Relaxed structures: Cmcm YSi(111) on Cmcm NbB(111)

2 cells of YSi(111) on 3 of NbB(111), with [1-10] along [11-2]; the film is strained by −0.1% and −1.4% in the plane and +0.3% along its normal. The learned potential PET-MAD placed the film on the substrate, for up to three pairs of terminations. DFT then relaxed up to 6 Å on each side of the interface, with the rest of the substrate held and the rest of the film rigid, and the same atoms of each slab alone.

The interface (36 B, 36 Nb, 20 Si and 20 Y atoms), relaxed in r2SCAN+rVV10:
112
Lattice="3.3795 4.5091 0 -10.3194 4.5091 0 0 0 40.32" pbc="T T F"
B -7.914 3.875 7.458
B -3.348 3.875 7.458
B 1.218 3.875 7.458
Nb -10.192 4.511 7.555
Nb -5.626 4.511 7.555
Nb -1.06 4.511 7.555
Nb -2.155 1.817 8.061
B -4.451 2.564 8.08
B 0.116 2.564 8.08
Nb -7.908 6.326 8.061
Nb -3.341 6.326 8.061
B -5.637 7.074 8.08
B -5.556 3.246 9.55
B -0.99 3.246 9.55
B -6.743 7.755 9.55
Nb -7.841 3.988 9.77
Nb -3.275 3.988 9.77
Nb 1.291 3.988 9.77
Nb 0.193 1.231 10.18
Nb -5.561 5.74 10.18
Nb -0.994 5.74 10.18
B -2.093 1.971 10.393
B -7.847 6.48 10.393
B -3.28 6.48 10.393
B -3.197 2.653 11.764
B 1.37 2.653 11.764
B -4.383 7.162 11.764
Nb -5.476 3.396 11.956
Nb -0.91 3.396 11.956
Nb -6.663 7.905 11.956
Nb -7.76 5.158 12.412
Nb -3.193 5.158 12.412
Nb 1.373 5.158 12.412
B 0.277 1.379 12.603
B -5.476 5.889 12.603
B -0.91 5.889 12.603
B -0.82 2.083 13.966
B -6.573 6.592 13.966
B -2.007 6.592 13.966
Nb -3.103 2.814 14.157
Nb 1.464 2.814 14.157
Nb -4.29 7.323 14.157
Nb -9.946 4.576 14.62
Nb -5.382 4.587 14.616
Nb -0.824 4.576 14.6
B -7.667 5.32 14.812
B -3.101 5.325 14.8
B 1.463 5.311 14.794
B -3.013 1.491 16.144
B -8.771 6.002 16.191
B -4.202 6.027 16.184
Nb -0.733 2.209 16.367
Nb -6.485 6.74 16.4
Nb -1.918 6.758 16.374
Nb -7.571 4.003 16.832
Nb -3.014 4.017 16.804
Nb 1.565 3.984 16.817
B -9.858 4.703 17.038
B -0.732 4.744 16.965
B -5.285 4.76 17.006
B -1.806 5.452 18.424
B -0.659 0.876 18.482
Nb -2.941 1.649 18.491
B -6.404 5.469 18.501
Nb -8.753 6.177 18.559
Nb -4.113 6.178 18.569
Nb -0.72 3.396 18.879
Nb -5.168 3.453 18.975
B -7.441 4.143 19.12
B 1.631 4.121 19.131
Nb -6.333 7.951 19.144
B -2.9 4.22 19.166
Si -2.822 2.922 20.752
Si 0.9 3.232 20.851
Si -3.56 7.496 20.864
Y -1.365 5.452 21.104
Y -0.786 0.926 21.349
Y -7.53 5.712 21.25
Y -4.516 4.942 21.822
Si -5.69 7.816 21.951
Si -8.872 5.034 23.712
Y 0.34 3.239 23.807
Si -2.048 5.026 23.804
Y -6.633 3.134 23.879
Y -3.097 2.291 24.345
Y -6.575 6.758 24.504
Si -0.832 0.49 24.566
Si -4.331 4.888 24.699
Si -0.708 2.141 26.457
Si -4.178 6.65 26.457
Y -8.773 4.802 26.635
Y -1.923 4.802 26.635
Y -5.264 3.863 27.24
Y 1.585 3.863 27.24
Si -3.006 2.016 27.416
Si -6.476 6.525 27.416
Si -2.837 3.694 29.206
Si -6.307 8.203 29.206
Y -0.575 1.845 29.384
Y -4.045 6.354 29.384
Y -7.392 5.407 29.977
Y -0.542 5.407 29.977
Si -5.111 3.574 30.154
Si 1.738 3.574 30.154
Si -1.529 0.72 32.04
Si -4.999 5.229 32.04
Y -2.666 3.417 32.11
Y -6.136 7.926 32.11
Y 0.807 2.546 32.69
Y -2.663 7.055 32.69
Si -7.277 5.244 32.925
Si -0.427 5.244 32.925

The strained slab of Cmcm YSi(111) alone (20 Si and 20 Y atoms), relaxed in r2SCAN+rVV10:
40
Lattice="3.3795 4.5091 0 -10.3194 4.5091 0 0 0 25.6" pbc="T T F"
Si -6.73 3.319 6.793
Si 0.119 3.319 6.793
Y -7.933 6.015 7.026
Y -1.084 6.015 7.026
Y -0.998 0.629 7.609
Y -4.468 5.138 7.609
Si -2.145 3.341 7.671
Si -5.615 7.85 7.671
Si -8.871 5.008 9.574
Si -2.022 5.008 9.574
Y -6.595 3.164 9.73
Y 0.254 3.164 9.73
Y -3.094 2.228 10.332
Y -6.564 6.737 10.332
Si -0.842 0.371 10.515
Si -4.311 4.88 10.515
Si -0.683 2.06 12.322
Si -4.153 6.569 12.322
Y -8.748 4.721 12.5
Y -1.898 4.721 12.5
Y -5.239 3.782 13.105
Y 1.611 3.782 13.105
Si -2.981 1.935 13.28
Si -6.451 6.444 13.28
Si -2.812 3.613 15.071
Si -6.282 8.122 15.071
Y -0.55 1.764 15.249
Y -4.02 6.273 15.249
Y -7.367 5.326 15.842
Y -0.517 5.326 15.842
Si -5.086 3.494 16.018
Si 1.763 3.494 16.018
Si -4.974 5.148 17.905
Si 1.875 5.148 17.905
Y -2.641 3.336 17.975
Y -6.111 7.845 17.975
Y 0.832 2.465 18.555
Y -2.638 6.974 18.555
Si -7.252 5.163 18.79
Si -0.402 5.163 18.79
